Relaxed crystal structures

Sr3Sc3Sb4 (C2/m), relaxed in r2SCAN:
{"group": "C2/m", "cell": {"a": 16.077, "b": 4.496, "c": 11.422, "beta": 131.12}, "sites": [["Sr", "2a", 0, 0, 0], ["Sr", "4i", 0.2012, 0, 0.8199], ["Sc", "2d", 0, 0.5, 0.5], ["Sc", "4i", 0.1168, 0, 0.417], ["Sb", "4i", 0.2639, 0, 0.3527], ["Sb", "4i", 0.4578, 0, 0.1909]]}

Sr3Sc3Sb4 (C2/m), relaxed in r2SCAN:
{"group": "C2/m", "cell": {"a": 17.36, "b": 4.532, "c": 15.836, "beta": 92.97}, "sites": [["Sc", "2a", 0, 0, 0], ["Sc", "4i", 0.5434, 0, 0.1451], ["Sc", "4i", 0.0846, 0, 0.3069], ["Sc", "2d", 0, 0.5, 0.5], ["Sb", "4i", 0.389, 0, 0.0336], ["Sb", "4i", 0.4714, 0, 0.3104], ["Sb", "4i", 0.6957, 0, 0.2508], ["Sb", "4i", 0.1171, 0, 0.485], ["Sr", "4i", 0.8831, 0, 0.1943], ["Sr", "4i", 0.2, 0, 0.0987], ["Sr", "4i", 0.2897, 0, 0.3947]]}

Sr3Sc3Sb4 (P4/m), relaxed in r2SCAN:
{"group": "P4/m", "cell": {"a": 11.696, "c": 4.551}, "sites": [["Sc", "1a", 0, 0, 0], ["Sc", "1d", 0.5, 0.5, 0.5], ["Sc", "4k", 0.1297, 0.1746, 0.5], ["Sb", "4j", 0.2538, 0.0352, 0], ["Sb", "4k", 0.2575, 0.3952, 0.5], ["Sr", "4j", 0.4049, 0.2712, 0], ["Sr", "2f", 0, 0.5, 0.5]]}

Sr3Sc3Sb4 (P21/m), relaxed in r2SCAN:
{"group": "P2_1/m", "cell": {"a": 10.671, "b": 6.668, "c": 8.887, "beta": 95.99}, "sites": [["Sc", "2a", 0, 0, 0], ["Sc", "4f", 0.3102, 1.0032, 0.9102], ["Sr", "2e", 0.227, 0.25, 0.2732], ["Sr", "2e", 0.0453, 0.25, 0.6433], ["Sr", "2e", 0.6281, 0.25, 0.4696], ["Sb", "2e", 0.9096, 0.25, 0.2631], ["Sb", "2e", 0.7935, 0.25, 0.8323], ["Sb", "2e", 0.4783, 0.25, 0.1148], ["Sb", "2e", 0.3482, 0.25, 0.6296]]}

Sr3Sc3Sb4 (P21/m), relaxed in r2SCAN:
{"group": "P2_1/m", "cell": {"a": 12.683, "b": 4.476, "c": 11.539, "beta": 84.14}, "sites": [["Sb", "2e", 1.0444, 0.25, 0.3077], ["Sb", "2e", 0.4616, 0.25, 0.1687], ["Sb", "2e", 0.3098, 0.25, 0.5829], ["Sb", "2e", 0.7799, 0.25, 1.0203], ["Sr", "2e", 0.0722, 0.25, 0.837], ["Sr", "2e", 0.5715, 0.25, 0.6201], ["Sr", "2e", 0.8622, 0.25, 0.5236], ["Sc", "2e", 0.3995, 0.25, 0.933], ["Sc", "2e", 0.2298, 0.25, 0.1531], ["Sc", "2e", 0.6664, 0.25, 0.2613]]}

Sr3Sc3Sb4 (C2/m), relaxed in r2SCAN:
{"group": "C2/m", "cell": {"a": 16.598, "b": 4.648, "c": 8.221, "beta": 104.27}, "sites": [["Sc", "2a", 0, 0, 0], ["Sc", "4i", 0.3597, 0, 1.0493], ["Sb", "4i", 0.8104, 0, 0.2234], ["Sb", "4i", 0.5469, 0, 0.2373], ["Sr", "4i", 0.1957, 0, 0.324], ["Sr", "2c", 0, 0, 0.5]]}

Sr3Sc3Sb4 (Cm), relaxed in r2SCAN:
{"group": "Cm", "cell": {"a": 16.394, "b": 4.464, "c": 11.397, "beta": 130.26}, "sites": [["Sr", "2a", 0, 0, 0], ["Sc", "2a", 0.1619, 0, 0.7635], ["Sr", "2a", 0.798, 0, 0.1556], ["Sc", "2a", 0.492, 0, 0.4844], ["Sc", "2a", 0.1154, 0, 0.4147], ["Sr", "2a", 0.8746, 0, 0.5808], ["Sb", "2a", 0.252, 0, 0.3203], ["Sb", "2a", 0.7246, 0, 0.6644], ["Sb", "2a", 0.4646, 0, 0.1925], ["Sb", "2a", 0.5627, 0, 0.814]]}

Sr3Sc3Sb4 (P2/m), relaxed in r2SCAN:
{"group": "P2/m", "cell": {"a": 11.823, "b": 4.478, "c": 11.79, "beta": 91.45}, "sites": [["Sc", "1a", 0, 0, 0], ["Sc", "1h", 0.5, 0.5, 0.5], ["Sc", "2n", 0.1317, 0.5, 0.1891], ["Sr", "2n", 0.8074, 0.5, 0.1285], ["Sb", "2m", 0.2624, 0, 0.0735], ["Sb", "2m", 0.9695, 0, 0.2638], ["Sc", "2m", 0.3932, 0, 0.2922], ["Sr", "2m", 0.715, 0, 0.3982], ["Sb", "2n", 0.2648, 0.5, 0.4002], ["Sb", "2n", 0.5621, 0.5, 0.2633], ["Sr", "1f", 0, 0.5, 0.5], ["Sr", "1e", 0.5, 0.5, 0]]}
